Relaxed surfaces of MgB12C2 (Imma)

Miller indices refer to the conventional cell with roughly a = 5.6 Å, b = 9.8 Å, c = 7.9 Å. A slab's termination, or an adsorbate's site, needn't be the most stable one. Unless it was free, the lattice is the bulk crystal's, which may come from another functional.

A (100) slab (96 B, 16 C and 8 Mg atoms), relaxed in r2SCAN+rVV10:
120
Lattice="7.9133 0 0 0 9.7929 0 0 0 25.6347" pbc="T T F"
B 0.35 0.704 7.329
B 0.35 4.192 7.329
B 7.563 5.601 7.329
B 7.563 9.088 7.329
B 6.616 0.635 7.692
B 6.616 4.261 7.692
B 1.297 5.532 7.692
B 1.297 9.157 7.692
Mg 5.028 2.448 8.006
Mg 2.885 7.345 8.006
B 1.486 0.919 8.57
B 7.742 1.649 8.622
B 7.742 3.248 8.622
B 1.486 3.977 8.57
B 6.427 5.816 8.57
B 0.171 6.545 8.622
B 0.171 8.144 8.622
B 6.427 8.873 8.57
C 2.792 1.753 8.919
C 2.792 3.144 8.919
C 5.122 6.649 8.919
C 5.122 8.04 8.919
B 6.625 0.632 9.521
B 6.625 4.265 9.521
B 1.289 5.528 9.521
B 1.289 9.161 9.521
B 3.586 0.838 9.977
B 3.586 4.059 9.977
B 4.328 5.734 9.977
B 4.328 8.955 9.977
B 0.402 0.816 10.063
B 0.402 4.081 10.063
B 7.511 5.712 10.063
B 7.511 8.977 10.063
B 5.231 0.626 10.525
B 5.231 4.27 10.525
B 2.682 5.523 10.525
B 2.682 9.167 10.525
B 2.527 0.922 11.425
C 1.018 1.589 11.401
B 4.142 1.637 11.444
Mg 6.772 2.448 11.36
C 1.018 3.308 11.401
B 4.142 3.259 11.444
B 2.527 3.974 11.425
B 5.386 5.818 11.425
B 3.771 6.534 11.444
C 6.895 6.485 11.401
Mg 1.142 7.345 11.36
B 3.771 8.155 11.444
C 6.895 8.204 11.401
B 5.386 8.871 11.425
B 5.228 0.62 12.335
B 5.228 4.276 12.335
B 2.685 5.516 12.335
B 2.685 9.173 12.335
B 0.403 0.837 12.743
B 0.403 4.06 12.743
B 7.51 5.733 12.743
B 7.51 8.956 12.743
B 3.553 0.837 12.892
B 3.553 4.06 12.892
B 4.36 5.733 12.892
B 4.36 8.956 12.892
B 6.642 0.62 13.3
B 6.642 4.276 13.3
B 1.272 5.516 13.3
B 1.272 9.173 13.3
B 1.429 0.922 14.21
C 2.939 1.589 14.234
B 7.728 1.637 14.19
C 2.939 3.308 14.234
B 7.728 3.259 14.19
B 1.429 3.974 14.21
B 6.484 5.818 14.21
B 0.186 6.534 14.19
C 4.974 6.485 14.234
B 0.186 8.155 14.19
C 4.974 8.204 14.234
B 6.484 8.871 14.21
Mg 5.098 2.448 14.274
Mg 2.815 7.345 14.274
B 6.639 0.626 15.11
B 6.639 4.27 15.11
B 1.275 5.523 15.11
B 1.275 9.167 15.11
B 3.554 0.816 15.572
B 3.554 4.081 15.572
B 4.359 5.712 15.572
B 4.359 8.977 15.572
B 0.371 0.838 15.658
B 0.371 4.059 15.658
B 7.542 5.734 15.658
B 7.542 8.955 15.658
B 5.245 0.632 16.113
B 5.245 4.265 16.113
B 2.668 5.528 16.113
B 2.668 9.161 16.113
C 1.165 1.753 16.715
C 1.165 3.144 16.715
C 6.748 6.649 16.715
C 6.748 8.04 16.715
B 4.127 1.649 17.013
B 4.127 3.248 17.013
B 3.786 6.545 17.013
B 3.786 8.144 17.013
B 2.47 0.919 17.064
B 2.47 3.977 17.064
B 5.443 5.816 17.064
B 5.443 8.873 17.064
Mg 6.842 2.448 17.629
Mg 1.071 7.345 17.629
B 5.253 0.635 17.943
B 5.253 4.261 17.943
B 2.66 5.532 17.943
B 2.66 9.157 17.943
B 3.607 0.704 18.306
B 3.607 4.192 18.306
B 4.307 5.601 18.306
B 4.307 9.088 18.306

A (100) slab (144 B, 24 C and 12 Mg atoms), relaxed in r2SCAN+rVV10 with the first 68 atoms held:
180
Lattice="7.9133 0 0 0 9.7929 0 0 0 31.2325" pbc="T T F"
B 0.412 0.833 12.758
B 0.412 4.064 12.758
B 7.502 5.729 12.758
B 7.502 8.96 12.758
B 3.545 0.833 12.877
B 3.545 4.064 12.877
B 4.368 5.729 12.877
B 4.368 8.96 12.877
B 6.644 0.629 13.312
B 6.644 4.268 13.312
B 1.269 5.525 13.312
B 1.269 9.164 13.312
B 1.436 0.918 14.217
C 2.935 1.587 14.217
B 7.751 1.636 14.217
Mg 5.05 2.448 14.217
C 2.935 3.309 14.217
B 7.751 3.26 14.217
B 1.436 3.979 14.217
B 6.477 5.814 14.217
B 0.163 6.533 14.217
C 4.979 6.484 14.217
Mg 2.863 7.345 14.217
B 0.163 8.157 14.217
C 4.979 8.205 14.217
B 6.477 8.875 14.217
B 6.644 0.629 15.122
B 6.644 4.268 15.122
B 1.269 5.525 15.122
B 1.269 9.164 15.122
B 3.545 0.833 15.557
B 3.545 4.064 15.557
B 4.368 5.729 15.557
B 4.368 8.96 15.557
B 0.412 0.833 15.676
B 0.412 4.064 15.676
B 7.502 5.729 15.676
B 7.502 8.96 15.676
B 5.226 0.629 16.111
B 5.226 4.268 16.111
B 2.687 5.525 16.111
B 2.687 9.164 16.111
B 2.521 0.918 17.016
C 1.022 1.587 17.016
B 4.119 1.636 17.016
Mg 6.82 2.448 17.016
C 1.022 3.309 17.016
B 4.119 3.26 17.016
B 2.521 3.979 17.016
B 5.392 5.814 17.016
B 3.794 6.533 17.016
C 6.891 6.484 17.016
Mg 1.094 7.345 17.016
B 3.794 8.157 17.016
C 6.891 8.205 17.016
B 5.392 8.875 17.016
B 5.226 0.629 17.92
B 5.226 4.268 17.92
B 2.687 5.525 17.92
B 2.687 9.164 17.92
B 0.412 0.833 18.356
B 0.412 4.064 18.356
B 7.502 5.729 18.356
B 7.502 8.96 18.356
B 3.545 0.833 18.475
B 3.545 4.064 18.475
B 4.368 5.729 18.475
B 4.368 8.96 18.475
B 0.35 0.705 7.327
B 0.35 4.192 7.327
B 7.563 5.601 7.327
B 7.563 9.088 7.327
B 6.616 0.635 7.691
B 6.616 4.261 7.691
B 1.297 5.532 7.691
B 1.297 9.158 7.691
Mg 5.03 2.448 8.007
Mg 2.884 7.345 8.007
B 1.485 0.919 8.569
B 7.742 1.649 8.621
B 7.742 3.248 8.621
B 1.485 3.977 8.569
B 6.429 5.816 8.569
B 0.171 6.545 8.621
B 0.171 8.144 8.621
B 6.429 8.874 8.569
C 2.789 1.753 8.917
C 2.789 3.143 8.917
C 5.124 6.65 8.917
C 5.124 8.04 8.917
B 6.625 0.632 9.519
B 6.625 4.264 9.519
B 1.288 5.529 9.519
B 1.288 9.16 9.519
B 3.585 0.836 9.971
B 3.585 4.06 9.971
B 4.328 5.733 9.971
B 4.328 8.957 9.971
B 0.401 0.815 10.064
B 0.401 4.081 10.064
B 7.512 5.712 10.064
B 7.512 8.978 10.064
B 5.232 0.629 10.519
B 5.232 4.268 10.519
B 2.682 5.525 10.519
B 2.682 9.164 10.519
B 2.524 0.918 11.419
C 1.018 1.585 11.406
B 4.139 1.637 11.437
Mg 6.781 2.448 11.354
C 1.018 3.311 11.406
B 4.139 3.259 11.437
B 2.524 3.978 11.419
B 5.389 5.815 11.419
B 3.774 6.534 11.437
C 6.895 6.481 11.406
Mg 1.132 7.345 11.354
B 3.774 8.156 11.437
C 6.895 8.208 11.406
B 5.389 8.874 11.419
B 5.23 0.625 12.329
B 5.23 4.271 12.329
B 2.684 5.522 12.329
B 2.684 9.167 12.329
B 6.64 0.625 18.903
B 6.64 4.271 18.903
B 1.273 5.522 18.903
B 1.273 9.167 18.903
B 1.432 0.918 19.813
C 2.938 1.585 19.827
B 7.731 1.637 19.795
C 2.938 3.311 19.827
B 7.731 3.259 19.795
B 1.432 3.978 19.813
B 6.481 5.815 19.813
B 0.183 6.534 19.795
C 4.975 6.481 19.827
B 0.183 8.156 19.795
C 4.975 8.208 19.827
B 6.481 8.874 19.813
Mg 5.088 2.448 19.878
Mg 2.825 7.345 19.878
B 6.638 0.629 20.713
B 6.638 4.268 20.713
B 1.275 5.525 20.713
B 1.275 9.164 20.713
B 3.556 0.815 21.169
B 3.556 4.081 21.169
B 4.358 5.712 21.169
B 4.358 8.978 21.169
B 0.372 0.836 21.262
B 0.372 4.06 21.262
B 7.542 5.733 21.262
B 7.542 8.957 21.262
B 5.245 0.632 21.713
B 5.245 4.264 21.713
B 2.668 5.529 21.713
B 2.668 9.16 21.713
C 1.167 1.753 22.316
C 1.167 3.143 22.316
C 6.746 6.65 22.316
C 6.746 8.04 22.316
B 4.128 1.649 22.612
B 4.128 3.248 22.612
B 3.785 6.545 22.612
B 3.785 8.144 22.612
B 2.472 0.919 22.664
B 2.472 3.977 22.664
B 5.441 5.816 22.664
B 5.441 8.874 22.664
Mg 6.84 2.448 23.225
Mg 1.073 7.345 23.225
B 5.254 0.635 23.542
B 5.254 4.261 23.542
B 2.66 5.532 23.542
B 2.66 9.158 23.542
B 3.607 0.705 23.906
B 3.607 4.192 23.906
B 4.307 5.601 23.906
B 4.307 9.088 23.906
